Relaxed structures from a DFT study of interstitial H in amorphous In-Ga-Zn oxide (In:Ga:Zn = 3:1:2)

They can include metastable forms and reference structures, such as a clean host or a free molecule. Learned potentials proposed many of the starting structures, and made any amorphous part.

A periodic cell (Ga12HIn36O96Zn24, charge +1), relaxed in r2SCAN:
169
Lattice="12.8884 0 0 0 12.8884 0 0 0 12.8884" pbc="T T T"
In 10.521 2.026 0.045
Zn 3.491 1.192 0.145
In 1.326 5.554 0.061
In 9.179 5.063 0.244
O 9.78 10.312 0.198
In 0.592 12.347 0.182
O 9.08 0.333 0.368
O 10.517 6.891 0.394
O 4.363 2.921 0.457
In 6.492 3.04 0.529
O 12.686 9.822 0.45
O 8.611 2.857 0.795
O 4.808 10.464 1.116
O 1.952 1.05 1.242
O 0.477 7.178 1.21
Zn 11.19 10.775 1.4
Ga 5.692 12.261 1.438
O 0.257 4.507 1.505
O 7.946 7.594 1.466
In 6.406 9.123 1.471
In 0.311 2.41 1.585
O 5.034 7.348 1.606
O 7.364 11.374 1.632
Zn 6.539 6.043 1.678
In 1.386 9.064 1.658
O 12.335 12.398 1.907
O 6.556 1.149 2.013
Ga 8.416 1.383 1.954
O 2.108 11.024 2.047
In 11.747 6.047 2.07
O 11.148 2.229 2.232
O 6.055 4.224 2.271
O 9.787 5.174 2.277
Zn 4.195 3.648 2.355
O 2.991 5.104 2.637
O 4.572 12.451 2.947
Zn 2.906 0.973 2.953
In 3.946 10.396 3.131
O 2.814 8.531 3.152
O 10.499 10.927 3.222
O 9.152 0.353 3.278
Zn 11.083 0.447 3.316
In 9.022 6.995 3.299
O 11.023 7.585 3.329
O 5.992 9.702 3.416
O 1.168 2.524 3.483
In 8.433 11.115 3.465
In 0.714 11.716 3.509
O 8.339 2.932 3.565
In 3.835 6.728 3.598
O 0.203 9.666 3.632
O 7.081 6.355 3.746
O 4.159 2.25 3.798
In 10.307 3.712 3.795
In 1.306 4.626 3.801
O 12.126 4.94 3.996
In 5.758 0.835 4.067
O 8.717 9.055 4.234
In 6.899 4.228 4.264
O 2.194 0.015 4.459
In 11.055 9.397 4.482
O 1.785 6.565 4.719
O 12.374 0.093 4.804
In 6.714 8.392 4.792
O 7.298 12.259 4.813
Zn 8.494 1.399 4.891
In 1.521 8.745 4.984
O 5.036 4.712 5.058
O 9.739 5.657 5.085
Zn 11.54 6.433 5.084
O 3.509 10.232 5.21
O 10.239 2.133 5.272
O 4.773 7.471 5.335
In 0.934 1.759 5.388
O 6.676 2.058 5.531
Zn 3.792 3.291 5.471
O 1.983 3.91 5.755
O 12.057 8.067 5.893
O 1.065 10.601 6.227
In 2.927 11.95 6.218
O 7.293 7.27 6.423
Ga 6.61 11.595 6.407
O 5.116 12.783 6.37
Zn 4.214 8.963 6.505
O 6.34 9.8 6.467
O 10.8 10.51 6.495
O 12.542 2.821 6.743
O 7.473 4.608 6.728
In 5.701 5.876 6.682
In 2.067 5.99 6.713
Zn 8.846 6.139 6.682
In 12.498 12.03 6.753
O 2.215 8.146 6.929
O 1.499 0.529 6.995
Ga 5.693 1.569 7.044
Ga 10.834 2.183 6.976
O 4.076 2.407 7.308
Zn 10.927 8.638 7.382
Zn 9.671 11.758 7.47
O 11.05 0.453 7.677
O 3.874 5.62 7.684
O 7.799 12.073 7.727
O 0.546 5.485 8.019
In 0.994 9.445 8.026
O 9.706 3.091 8.08
O 9.359 7.661 8.098
In 7.107 8.498 8.067
Ga 7.931 3.575 8.161
Ga 0.423 3.664 8.18
O 3.211 11.79 8.346
O 4.619 8.974 8.424
O 6.679 2.203 8.487
Zn 3.691 3.974 8.633
In 2.709 1.032 8.693
O 12.791 11.196 8.73
O 6.227 6.618 8.816
O 12.248 8.473 8.895
O 2.013 3.084 9.033
Zn 4.402 7.153 9.177
Ga 3.79 10.352 9.323
Zn 12.686 6.53 9.474
O 9.994 11.552 9.461
O 12.194 3.097 9.569
Zn 8.024 11.361 9.584
O 10.909 5.782 9.669
O 7.522 9.533 9.706
In 11.472 0.322 9.823
O 8.104 4.357 9.82
O 2.062 9.756 9.849
O 0.885 0.701 9.879
Ga 9.768 7.164 9.864
O 4.448 1.052 10.011
O 2.734 6.805 9.952
Ga 5.712 2.406 10.1
In 10.251 3.811 10.078
In 11.413 10.2 10.116
O 4.898 4.084 10.267
Zn 1.206 11.654 10.279
In 6.736 5.766 10.723
H 2.893 6.176 10.678
O 10.078 1.597 10.784
O 4.753 10.668 10.844
In 0.733 2.48 10.938
Zn 1.968 8.232 11.05
O 10.555 8.539 10.995
Zn 6.151 9.25 11.026
Zn 5.454 12.526 11.031
O 8.49 6.883 11.157
O 0.48 6.901 11.329
O 12.215 11.783 11.299
O 7.464 12.165 11.268
Zn 8.332 1.034 11.409
O 5.385 7.478 11.41
O 6.758 2.102 11.535
Zn 3.754 4.056 11.89
O 2.231 11.947 11.922
O 1.837 3.687 12.077
O 10.632 4.003 12.146
O 3.306 5.857 12.485
In 12.06 8.019 12.493
O 7.297 9.658 12.527
O 12.579 1.542 12.598
In 8.98 8.365 12.624
Zn 3.547 10.728 12.578
O 2.828 8.725 12.749
O 7.077 5.083 12.753
Ga 4.189 7.405 12.834
O 4.902 12.884 12.819
Ga 8.316 11.417 12.863

A periodic cell (Ga12HIn36O96Zn24, charge +1), relaxed in HSE06:
169
Lattice="12.8884 0 0 0 12.8884 0 0 0 12.8884" pbc="T T T"
In 1.288 5.547 0.001
In 10.54 2.023 0.052
Zn 3.506 1.226 0.18
O 9.754 10.285 0.185
In 0.576 12.401 0.171
O 9.109 0.283 0.35
In 9.206 5.038 0.275
O 10.502 6.878 0.368
O 4.393 2.942 0.467
In 6.521 3.047 0.542
O 12.66 9.787 0.451
O 8.625 2.8 0.837
O 4.798 10.463 1.126
O 0.476 7.173 1.184
O 1.959 1.082 1.273
Zn 11.176 10.768 1.375
Ga 5.67 12.239 1.444
O 0.241 4.513 1.45
O 7.944 7.608 1.457
In 6.383 9.11 1.465
In 0.325 2.438 1.608
O 5.017 7.346 1.594
In 1.365 9.069 1.647
O 7.36 11.383 1.627
Zn 6.542 6.066 1.653
Ga 8.41 1.249 1.876
O 12.334 12.383 1.89
O 6.558 1.136 2.013
In 11.77 6.061 2.061
O 2.108 11.009 2.056
O 11.17 2.224 2.226
O 6.07 4.247 2.253
O 9.819 5.194 2.275
Zn 4.22 3.654 2.378
O 3.014 5.093 2.725
Zn 2.934 0.949 2.978
O 4.572 12.444 2.959
In 3.93 10.391 3.14
O 2.767 8.544 3.156
O 10.467 10.941 3.198
O 9.121 0.39 3.32
Zn 11.072 0.456 3.319
In 9.034 7.021 3.279
O 11.024 7.612 3.291
O 5.94 9.632 3.399
O 1.141 2.553 3.521
In 8.418 11.107 3.461
In 0.712 11.724 3.486
O 8.361 3.06 3.642
In 3.794 6.777 3.59
O 0.19 9.694 3.639
O 7.099 6.392 3.725
O 4.186 2.233 3.807
In 10.332 3.748 3.795
In 1.325 4.631 3.864
O 12.148 4.967 3.969
In 5.788 0.816 4.063
In 6.906 4.307 4.233
O 8.702 9.057 4.218
O 2.176 0.003 4.463
In 11.046 9.42 4.452
O 1.762 6.584 4.74
O 12.375 0.079 4.801
In 6.705 8.376 4.79
O 7.198 12.152 4.754
Zn 8.521 1.527 4.887
In 1.474 8.751 4.996
O 5.104 4.661 5.123
O 9.757 5.703 5.072
Zn 11.548 6.465 5.051
O 3.498 10.238 5.213
O 10.3 2.17 5.267
O 4.763 7.438 5.324
In 0.919 1.733 5.388
Zn 3.819 3.269 5.492
O 6.709 1.96 5.563
O 2.022 3.934 5.782
O 12.051 8.104 5.854
O 1.064 10.601 6.247
In 2.923 11.942 6.226
O 7.279 7.253 6.417
Ga 6.589 11.556 6.39
O 5.106 12.74 6.427
Zn 4.206 8.945 6.488
O 6.331 9.759 6.47
O 10.799 10.533 6.463
In 5.719 5.854 6.713
In 2.094 6.006 6.721
Zn 8.845 6.132 6.673
In 12.496 12.02 6.746
O 12.572 2.816 6.758
O 7.502 4.616 6.792
O 2.189 8.155 6.925
O 1.513 0.528 6.987
Ga 10.86 2.194 6.983
Ga 5.716 1.518 7.073
O 4.11 2.382 7.324
Zn 10.929 8.668 7.352
Zn 9.675 11.774 7.455
O 11.066 0.457 7.674
O 3.886 5.622 7.696
O 7.798 12.048 7.687
O 0.575 5.494 8.014
In 0.994 9.455 8.034
O 9.72 3.068 8.101
O 9.361 7.695 8.081
In 7.119 8.48 8.056
Ga 7.945 3.557 8.196
Ga 0.455 3.677 8.177
O 4.578 8.977 8.418
O 3.173 11.789 8.361
O 6.694 2.186 8.512
Zn 3.712 3.961 8.634
In 2.713 1.029 8.689
O 12.773 11.2 8.727
O 6.233 6.623 8.827
O 12.24 8.488 8.869
O 2.029 3.067 9.02
Zn 4.403 7.159 9.174
Ga 3.77 10.351 9.325
Zn 12.664 6.534 9.447
O 9.992 11.543 9.446
O 12.222 3.165 9.581
Zn 8.015 11.359 9.556
O 10.886 5.799 9.657
O 7.469 9.549 9.674
In 11.464 0.297 9.816
O 8.124 4.345 9.848
Ga 9.769 7.197 9.843
O 0.867 0.711 9.872
O 2.04 9.758 9.851
O 4.457 1.045 10.008
O 2.761 6.798 9.997
Ga 5.721 2.393 10.12
In 10.269 3.824 10.077
In 11.41 10.203 10.105
O 4.91 4.066 10.277
Zn 1.195 11.662 10.281
In 6.767 5.772 10.722
H 2.94 6.193 10.732
O 10.109 1.58 10.799
O 4.727 10.659 10.848
In 0.727 2.478 10.927
Zn 1.959 8.23 11.048
O 10.568 8.549 10.984
Zn 6.135 9.238 11.018
Zn 5.435 12.512 11.047
O 8.464 6.953 11.104
O 0.458 6.906 11.312
O 12.203 11.78 11.293
O 7.464 12.156 11.256
Zn 8.345 1.02 11.402
O 5.389 7.457 11.43
O 6.774 2.098 11.556
Zn 3.758 4.067 11.898
O 2.196 11.944 11.941
O 1.839 3.688 12.038
O 10.61 3.981 12.142
O 3.277 5.855 12.507
In 12.042 8.007 12.485
O 7.275 9.645 12.531
O 12.597 1.562 12.613
In 8.965 8.352 12.614
Zn 3.524 10.726 12.588
O 7.138 5.079 12.749
O 2.817 8.722 12.749
Ga 4.169 7.399 12.83
Ga 8.288 11.375 12.84
O 4.882 12.88 12.834

A periodic cell (Ga12In36O96Zn24), relaxed in r2SCAN:
168
Lattice="12.8884 0 0 0 12.8884 0 0 0 12.8884" pbc="T T T"
In 10.513 2.034 0.024
In 1.336 5.574 0.008
Zn 3.494 1.182 0.14
In 9.18 5.084 0.235
O 9.793 10.332 0.171
In 0.602 12.351 0.154
O 9.066 0.345 0.34
O 10.54 6.897 0.369
O 12.694 9.826 0.432
O 4.373 2.889 0.527
In 6.495 3.039 0.531
O 8.609 2.858 0.795
O 4.813 10.453 1.109
O 1.95 1.04 1.226
O 0.482 7.187 1.181
Zn 11.204 10.775 1.383
Ga 5.697 12.257 1.44
O 0.275 4.517 1.472
O 7.981 7.606 1.458
In 6.437 9.139 1.479
In 0.314 2.419 1.555
O 5.085 7.393 1.626
In 1.406 9.061 1.631
O 7.376 11.372 1.624
Zn 6.547 6.05 1.692
Ga 8.42 1.376 1.947
O 12.347 12.396 1.887
O 6.565 1.14 2.025
In 11.765 6.043 2.047
O 2.127 11.012 2.035
O 11.15 2.235 2.208
O 6.087 4.226 2.28
O 9.799 5.175 2.262
Zn 4.236 3.633 2.426
O 3.018 5.07 2.701
O 4.585 12.436 2.949
Zn 2.885 1.019 2.967
O 2.83 8.522 3.14
In 3.964 10.388 3.141
O 9.182 0.34 3.247
O 10.507 10.893 3.2
Zn 11.108 0.463 3.309
In 9.047 6.999 3.289
O 11.051 7.574 3.319
O 6.028 9.711 3.433
O 1.159 2.49 3.453
In 8.448 11.094 3.456
In 0.735 11.72 3.492
O 8.339 2.922 3.581
In 3.833 6.712 3.622
O 0.224 9.668 3.629
O 7.108 6.357 3.739
O 4.159 2.24 3.835
In 10.306 3.704 3.783
In 1.306 4.602 3.793
O 12.125 4.922 3.972
In 5.747 0.826 4.078
O 8.734 9.03 4.246
In 6.911 4.229 4.292
O 2.214 0.002 4.463
In 11.081 9.387 4.477
O 1.769 6.561 4.715
O 12.387 0.081 4.788
In 6.718 8.351 4.794
O 7.359 12.255 4.814
Zn 8.497 1.357 4.881
O 5.045 4.709 5.046
In 1.546 8.751 4.983
O 9.752 5.646 5.08
Zn 11.561 6.416 5.074
O 3.516 10.227 5.223
O 10.246 2.106 5.254
In 0.958 1.769 5.391
O 4.769 7.46 5.35
O 6.686 2.006 5.558
Zn 3.792 3.332 5.593
O 1.926 3.861 5.719
O 12.054 8.053 5.888
O 1.087 10.58 6.245
In 2.952 11.966 6.242
O 7.26 7.22 6.439
Ga 6.669 11.549 6.391
O 5.158 12.666 6.358
Zn 4.218 8.947 6.525
O 6.392 9.76 6.458
O 10.829 10.508 6.493
O 12.523 2.816 6.743
O 7.461 4.588 6.709
In 2.088 5.973 6.702
Zn 8.829 6.12 6.66
In 5.65 5.837 6.75
In 12.537 12.029 6.756
O 2.244 8.133 6.918
O 1.448 0.511 6.996
Ga 5.652 1.491 7.033
Ga 10.824 2.161 6.964
O 3.957 2.114 7.136
Zn 10.935 8.639 7.376
Zn 9.704 11.749 7.473
O 3.831 5.325 7.562
O 11.066 0.439 7.677
O 7.832 12.056 7.725
O 0.503 5.503 7.962
In 1.033 9.419 8.043
O 9.667 3.038 8.067
Ga 7.894 3.539 8.137
O 9.355 7.667 8.084
In 7.113 8.478 8.069
Ga 0.397 3.685 8.162
O 4.665 9.026 8.44
O 3.165 11.83 8.389
O 6.574 2.239 8.476
In 2.717 1.166 8.642
O 12.839 11.183 8.745
O 6.176 6.628 8.836
O 12.254 8.473 8.884
O 1.995 3.212 9.073
Zn 3.234 4.738 9.32
Ga 3.789 10.388 9.33
Zn 12.671 6.529 9.438
Zn 4.446 7.314 9.42
O 10.021 11.55 9.467
O 12.17 3.105 9.557
O 10.89 5.782 9.642
Zn 8.05 11.351 9.584
O 7.547 9.521 9.706
In 11.486 0.347 9.824
O 0.9 0.75 9.848
O 8.089 4.354 9.782
O 2.802 6.569 9.856
Ga 9.759 7.172 9.851
O 2.113 9.67 9.857
O 4.385 1.133 10.061
Ga 5.623 2.506 10.093
In 10.225 3.811 10.053
In 11.453 10.211 10.121
Zn 1.267 11.698 10.222
O 4.923 4.211 10.419
In 6.723 5.74 10.724
O 10.057 1.602 10.771
O 4.771 10.716 10.839
In 0.745 2.521 10.918
Zn 2.103 7.996 10.935
O 10.565 8.543 10.979
Zn 6.165 9.31 11.03
Zn 5.44 12.592 11.018
O 8.483 6.88 11.149
O 7.459 12.177 11.248
O 0.477 6.864 11.291
O 12.233 11.816 11.289
Zn 8.295 1.063 11.387
O 5.357 7.53 11.402
O 6.723 2.137 11.502
O 2.243 11.941 11.896
O 1.875 3.714 12.053
O 10.609 4.009 12.122
Zn 3.804 4.136 12.056
In 12.093 8.022 12.459
O 7.318 9.667 12.525
O 12.579 1.568 12.569
In 9.001 8.374 12.61
Zn 3.545 10.698 12.557
O 2.82 8.709 12.691
O 4.92 0.002 12.823
O 7.081 5.096 12.761
O 3.357 5.846 12.78
Ga 8.323 11.433 12.846
Ga 4.196 7.431 12.872

A periodic cell (Ga12In36O96Zn24), relaxed in HSE06:
168
Lattice="12.8884 0 0 0 12.8884 0 0 0 12.8884" pbc="T T T"
In 10.539 2.048 0.036
O 3.336 5.811 0.067
In 0.58 12.404 0.133
Zn 3.518 1.218 0.163
In 9.21 5.098 0.239
O 9.771 10.297 0.156
O 9.115 0.272 0.31
O 10.529 6.9 0.346
O 12.67 9.809 0.426
O 4.414 2.904 0.528
In 6.539 3.044 0.554
O 8.633 2.775 0.845
O 0.48 7.193 1.147
O 4.801 10.445 1.116
O 1.964 1.079 1.251
O 0.27 4.524 1.402
O 7.974 7.613 1.447
Zn 11.185 10.777 1.358
Ga 5.671 12.224 1.431
In 6.407 9.114 1.464
In 0.333 2.448 1.589
O 5.058 7.386 1.649
In 1.389 9.078 1.604
O 7.374 11.387 1.609
Zn 6.548 6.064 1.67
Ga 8.415 1.197 1.84
O 12.345 12.391 1.867
O 6.568 1.117 2.006
In 11.792 6.057 2.027
O 2.125 11.01 2.043
O 11.178 2.232 2.207
O 9.832 5.197 2.244
O 6.093 4.244 2.276
Zn 4.253 3.63 2.425
O 3.058 5.042 2.841
Zn 2.934 0.956 2.975
O 4.585 12.43 2.951
O 2.767 8.553 3.138
In 3.949 10.385 3.145
O 10.46 10.915 3.172
O 9.137 0.382 3.298
Zn 11.086 0.474 3.315
In 9.059 7.016 3.27
O 11.053 7.602 3.273
O 5.988 9.653 3.408
O 1.139 2.532 3.503
In 8.415 11.071 3.451
In 0.728 11.732 3.469
In 3.796 6.79 3.558
O 0.196 9.707 3.63
O 8.36 3.077 3.68
O 7.122 6.389 3.72
O 4.199 2.205 3.822
In 10.328 3.745 3.771
In 1.32 4.616 3.862
O 12.144 4.952 3.938
In 5.8 0.802 4.056
O 8.72 9.027 4.229
In 6.906 4.319 4.273
In 11.062 9.415 4.439
O 2.193 12.884 4.468
O 1.717 6.594 4.719
O 7.232 12.136 4.747
O 12.384 0.073 4.782
In 6.703 8.33 4.785
Zn 8.527 1.51 4.874
Zn 11.569 6.46 5.028
In 1.478 8.761 4.985
O 9.77 5.708 5.065
O 10.316 2.149 5.246
O 5.118 4.608 5.191
O 3.504 10.24 5.215
O 4.753 7.421 5.301
In 0.933 1.737 5.387
O 6.722 1.888 5.591
Zn 3.805 3.24 5.555
O 1.988 3.913 5.768
O 12.041 8.101 5.846
O 1.08 10.59 6.254
In 2.945 11.956 6.253
O 7.241 7.204 6.43
Ga 6.635 11.505 6.376
Zn 4.198 8.916 6.475
O 6.372 9.715 6.455
O 10.825 10.539 6.459
O 5.135 12.615 6.454
In 2.116 5.991 6.676
Zn 8.834 6.124 6.657
In 12.532 12.026 6.748
O 12.558 2.824 6.753
O 7.512 4.599 6.793
In 5.691 5.797 6.795
O 2.204 8.149 6.903
O 1.462 0.513 6.989
Ga 10.853 2.182 6.97
Ga 5.681 1.437 7.068
O 4 2.103 7.157
Zn 10.925 8.674 7.342
Zn 9.704 11.771 7.457
O 11.085 0.453 7.675
O 3.848 5.611 7.707
O 7.827 12.018 7.684
O 0.573 5.523 7.984
In 1.02 9.436 8.038
O 9.69 3.019 8.094
O 9.349 7.703 8.07
In 7.106 8.459 8.058
Ga 7.915 3.523 8.193
Ga 0.435 3.707 8.159
O 4.606 8.993 8.407
O 3.109 11.808 8.415
O 6.595 2.222 8.505
In 2.735 1.164 8.634
O 12.823 11.193 8.741
O 6.207 6.636 8.861
O 12.237 8.497 8.851
O 2.023 3.196 9.042
Zn 4.365 7.218 9.225
Ga 3.77 10.356 9.319
Zn 3.217 4.718 9.369
Zn 12.638 6.546 9.412
O 10.015 11.546 9.448
O 12.205 3.187 9.569
O 10.863 5.802 9.615
Zn 8.037 11.334 9.554
O 7.488 9.523 9.682
In 11.476 0.328 9.817
O 0.889 0.771 9.841
O 8.106 4.334 9.836
Ga 9.75 7.203 9.832
O 2.092 9.645 9.843
O 4.405 1.12 10.051
Ga 5.643 2.489 10.125
In 10.245 3.829 10.056
O 2.895 6.497 10.111
In 11.447 10.22 10.108
Zn 1.269 11.716 10.202
O 4.946 4.192 10.44
In 6.726 5.757 10.742
O 10.096 1.596 10.791
O 4.749 10.683 10.827
In 0.744 2.527 10.909
Zn 2.094 8.012 10.947
O 10.57 8.558 10.96
Zn 6.136 9.249 11.024
Zn 5.427 12.561 11.019
O 8.479 6.912 11.124
O 7.462 12.167 11.229
O 0.446 6.89 11.27
O 12.214 11.823 11.279
Zn 8.318 1.046 11.378
O 6.741 2.118 11.536
O 5.419 7.477 11.504
O 2.198 11.92 11.905
O 1.898 3.761 11.954
O 10.59 4.001 12.121
Zn 3.826 4.182 12.083
In 12.071 8.026 12.45
O 7.293 9.655 12.524
O 12.606 1.599 12.586
In 8.982 8.363 12.598
Zn 3.531 10.696 12.552
O 2.822 8.697 12.704
O 7.14 5.08 12.774
In 1.314 5.583 12.825
Ga 8.296 11.38 12.812
O 4.882 12.858 12.821
Ga 4.176 7.393 12.873

A periodic cell (Ga12HIn36O96Zn24, charge +1), relaxed in r2SCAN:
169
Lattice="12.8884 0 0 0 12.8884 0 0 0 12.8884" pbc="T T T"
Ga 4.186 7.377 0.025
O 9.181 0.235 0.136
Zn 3.495 1.19 0.117
In 10.455 2.091 0.114
O 3.381 5.78 0.087
O 9.811 10.325 0.087
In 0.553 12.354 0.139
In 9.177 5.322 0.17
O 10.587 6.985 0.38
O 12.705 9.887 0.425
O 4.41 2.862 0.532
In 6.543 2.984 0.582
O 8.562 2.601 1.102
O 0.506 7.228 1.147
O 1.942 1.054 1.201
O 4.838 10.401 1.157
O 0.31 4.551 1.439
O 7.998 7.525 1.425
Zn 11.167 10.788 1.365
Ga 5.631 12.224 1.423
In 0.342 2.455 1.537
In 6.404 9.005 1.451
O 7.455 11.632 1.535
In 1.413 9.093 1.627
Ga 8.278 0.786 1.688
Zn 6.525 5.972 1.745
O 5.058 7.345 1.725
O 12.31 12.398 1.89
O 6.462 1.108 2.013
In 11.804 6.076 2.022
O 2.135 11.029 2.049
O 9.843 5.17 2.217
O 11.216 2.286 2.254
Zn 4.249 3.602 2.416
O 6.115 4.156 2.376
H 8.354 3.103 2.624
O 3.074 5.037 2.791
Zn 2.867 1.005 2.948
O 4.545 12.417 2.946
O 10.364 10.836 3.123
O 9.161 0.347 3.211
O 2.793 8.565 3.204
In 3.959 10.391 3.164
Zn 11.086 0.508 3.282
In 9.066 6.942 3.305
O 11.069 7.561 3.324
O 6.272 9.79 3.379
O 1.169 2.503 3.461
In 8.317 10.958 3.459
In 0.718 11.734 3.484
O 8.402 3.167 3.627
In 3.807 6.747 3.625
O 0.159 9.699 3.595
O 4.145 2.215 3.845
In 10.447 3.745 3.811
In 1.334 4.598 3.797
O 7.108 6.35 3.766
O 12.179 4.972 3.97
In 5.711 0.787 4.098
O 8.782 8.929 4.321
In 6.831 4.273 4.433
In 11.024 9.403 4.447
O 2.186 0.022 4.459
O 1.738 6.563 4.703
O 12.353 0.09 4.779
Zn 8.495 1.355 4.773
In 6.736 8.343 4.812
O 7.354 12.263 4.786
In 1.379 8.701 4.982
O 9.801 5.65 5.108
Zn 11.586 6.457 5.07
O 10.21 2.135 5.234
O 4.969 4.714 5.19
O 3.685 10.33 5.24
O 4.791 7.495 5.317
In 0.925 1.759 5.383
O 6.716 2.066 5.483
Zn 3.749 3.256 5.551
O 1.931 3.894 5.76
O 12.103 8.101 5.867
O 1.117 10.592 6.201
In 2.961 11.994 6.232
O 5.191 12.743 6.315
Ga 6.667 11.572 6.377
O 7.247 7.212 6.472
Zn 4.159 8.942 6.485
O 6.467 9.777 6.456
O 10.827 10.519 6.473
O 12.503 2.84 6.723
O 7.455 4.597 6.704
In 2.077 5.955 6.678
Zn 8.843 6.144 6.664
In 12.541 12.03 6.738
In 5.647 5.855 6.822
Ga 10.803 2.174 6.947
O 2.223 8.139 6.887
O 1.461 0.529 6.996
Ga 5.699 1.553 7.009
O 4.001 2.165 7.167
Zn 10.933 8.658 7.359
Zn 9.706 11.778 7.446
O 11.071 0.456 7.658
O 7.831 12.09 7.705
O 3.809 5.648 7.752
O 0.533 5.513 7.996
In 1.031 9.437 8.019
O 9.671 3.068 8.06
O 9.365 7.665 8.091
In 7.101 8.491 8.085
Ga 7.903 3.569 8.152
Ga 0.388 3.688 8.159
O 4.652 9.003 8.392
O 3.207 11.837 8.375
O 6.602 2.251 8.481
In 2.742 1.178 8.644
O 12.849 11.19 8.717
O 6.189 6.657 8.896
O 12.25 8.489 8.858
O 1.999 3.216 9.05
Zn 4.327 7.233 9.187
Ga 3.797 10.373 9.306
Zn 3.184 4.728 9.41
Zn 12.647 6.554 9.43
O 10.003 11.571 9.441
Zn 8.031 11.319 9.52
O 12.171 3.115 9.562
O 10.892 5.773 9.671
In 11.477 0.381 9.814
O 0.92 0.759 9.847
O 8.076 4.386 9.792
O 7.556 9.487 9.754
O 2.123 9.656 9.825
Ga 9.754 7.159 9.859
O 4.401 1.142 10.076
Ga 5.657 2.501 10.12
In 10.213 3.806 10.068
In 11.432 10.23 10.085
O 2.941 6.505 10.187
Zn 1.254 11.705 10.215
O 4.942 4.197 10.445
O 10.069 1.649 10.753
In 6.679 5.747 10.78
O 4.769 10.672 10.829
In 0.74 2.517 10.925
O 10.558 8.549 10.946
Zn 2.123 8.049 10.96
Zn 6.138 9.251 11.044
Zn 5.425 12.569 10.986
Zn 8.327 1.03 11.248
O 8.534 6.809 11.231
O 7.426 12.166 11.17
O 0.477 6.915 11.264
O 12.213 11.835 11.252
O 6.765 2.101 11.526
O 5.498 7.491 11.617
O 2.196 11.892 11.902
O 1.897 3.75 11.993
Zn 3.835 4.147 12.091
O 10.456 4.014 12.163
In 12.12 8.096 12.432
O 12.531 1.607 12.576
In 9.016 8.405 12.598
O 7.299 9.677 12.563
Zn 3.564 10.72 12.569
O 2.853 8.703 12.728
Ga 8.308 11.368 12.71
O 7.088 5.025 12.821
In 1.346 5.61 12.834
O 4.817 12.776 12.79
